Relaxed surfaces of GaSbO4 (I41md)

Miller indices refer to the conventional cell with roughly a = 6.5 Å, c = 6.1 Å. A slab's termination, or an adsorbate's site, needn't be the most stable one. Unless it was free, the lattice is the bulk crystal's, which may come from another functional.

A (100) slab (8 Ga, 32 O and 8 Sb atoms), relaxed in r2SCAN:
48
Lattice="6.0912 0 0 0 6.5091 0 0 0 26.6167" pbc="T T F"
O 4.545 0 7.022
O 1.54 0 7.102
Ga 6.061 0 8.117
Sb 3.074 0 8.225
O 0.004 2.023 8.273
O 3.048 2.063 8.301
O 3.048 4.446 8.301
O 0.004 4.486 8.273
Ga 1.49 3.255 8.604
Sb 4.611 3.255 8.564
O 1.542 0 9.625
O 4.543 0 9.604
O 1.506 3.255 10.469
O 4.59 3.255 10.496
Ga 4.528 0 11.534
Sb 1.573 0 11.575
O 0.006 1.259 11.661
O 3.045 1.298 11.67
O 3.045 5.212 11.67
O 0.006 5.25 11.661
Sb 0.049 3.255 11.796
Ga 3.006 3.255 11.795
O 1.526 3.255 13.044
O 4.572 3.255 12.999
O 1.526 0 13.618
O 4.571 0 13.572
Sb 3.094 0 14.82
Ga 6.051 0 14.822
O 6.09 1.957 14.947
O 6.09 4.552 14.947
O 3.052 1.996 14.956
Sb 4.619 3.255 15.042
O 3.052 4.513 14.956
Ga 1.482 3.255 15.082
O 1.545 0 16.121
O 4.551 0 16.148
O 1.498 3.255 17.013
O 4.588 3.255 16.992
Ga 4.536 0 18.012
Sb 1.565 0 18.053
O 0.002 1.192 18.315
O 3.049 1.232 18.344
O 0.002 5.317 18.315
O 3.049 5.277 18.344
Sb 0.028 3.255 18.392
Ga 3.015 3.255 18.499
O 4.586 3.255 19.515
O 1.5 3.255 19.595

A (110) slab (6 Ga, 24 O and 6 Sb atoms), relaxed in r2SCAN:
36
Lattice="5.5191 0 0 -2.1578 5.0798 0 0 0 27.606" pbc="T T F"
O 4.211 0.863 7.01
O 0.291 3.44 7.037
Sb -1.026 2.462 8.028
Ga 0.749 5.005 8.022
O 2.773 1.834 8.83
O -1.056 4.341 8.874
O 0.085 1.753 9.495
O 1.753 4.332 9.482
Ga 1.736 2.552 10.331
Sb 3.369 5.022 10.358
O 1.617 0.761 11.217
O 3.314 3.281 11.245
O 0.557 3.291 11.745
O 4.373 0.752 11.782
Sb 0.609 5.021 12.65
Ga -1.027 2.556 12.652
O 2.885 1.73 13.53
O -0.973 4.307 13.547
O 0.106 1.767 14.059
O 1.807 4.27 14.076
Ga 0.052 0.016 14.954
Sb 1.688 2.481 14.956
O 3.294 3.292 15.824
O 1.636 0.751 15.861
O 4.393 0.741 16.361
O 0.538 3.3 16.389
Sb 4.448 2.482 17.248
Ga 2.815 0.012 17.275
O 2.832 1.793 18.124
O -0.994 4.293 18.111
O 0.023 1.801 18.732
O 1.694 4.374 18.776
Ga 1.828 2.465 19.584
Sb -2.105 5.002 19.578
O 1.37 0.901 20.569
O 3.132 3.403 20.596

A (310) slab (10 Ga, 40 O and 10 Sb atoms), relaxed in r2SCAN with the first 24 atoms held:
60
Lattice="6.0912 0 0 -3.0456 10.2918 0 0 0 25.1699" pbc="T T F"
Ga -0.04 8.233 10.634
Sb 3.092 8.233 10.634
O 3.055 6.329 11.269
O -0.007 6.366 11.257
O 1.532 1.664 11.509
O 4.562 1.652 11.472
Sb -1.477 5.146 11.664
Ga 1.483 5.146 11.664
O 1.532 8.628 11.818
O -1.529 8.64 11.855
O -0.007 3.925 12.07
O 3.055 3.962 12.058
Ga -0.04 2.058 12.693
Sb 3.092 2.058 12.693
O -0.007 0.191 13.315
O 3.055 0.154 13.327
O 1.516 5.768 13.531
O -1.513 5.781 13.568
Ga -1.563 9.263 13.722
Sb 1.569 9.263 13.722
O 1.532 2.453 13.876
O 4.562 2.465 13.913
O 3.039 8.042 14.129
O 0.01 8.079 14.116
O 0.009 8.372 6.925
O 3.045 8.457 6.968
O 1.494 3.707 7.322
O 4.582 3.738 7.405
Sb 1.547 7.381 7.523
Ga -1.54 7.421 7.551
O 0.008 6.096 7.844
O 3.032 6.082 7.758
Ga 3.007 4.187 8.31
Sb 0.028 4.183 8.444
O 3.056 2.117 8.999
O -0.009 2.088 9.054
O -1.527 7.887 9.413
O 1.535 7.9 9.448
Sb 1.561 1.083 9.639
Ga 4.535 1.109 9.67
O 1.507 4.477 9.786
O 4.577 4.496 9.804
O -0.002 10.099 9.908
O 3.05 10.126 9.914
Sb 0.045 6.222 14.826
Ga 3.042 6.263 14.894
O 0.005 4.201 15.588
O 3.061 4.255 15.604
O -1.523 9.914 15.601
O 1.531 9.938 15.594
Sb 1.567 3.039 15.731
Ga 4.546 3.048 15.69
O -1.484 6.515 15.951
O 1.526 6.543 15.998
O 0.023 1.933 16.429
O 3.05 1.924 16.429
Ga 3.038 0.029 16.939
Sb -3.003 10.25 16.892
O 1.548 10.241 18.032
O -1.51 10.252 18.092
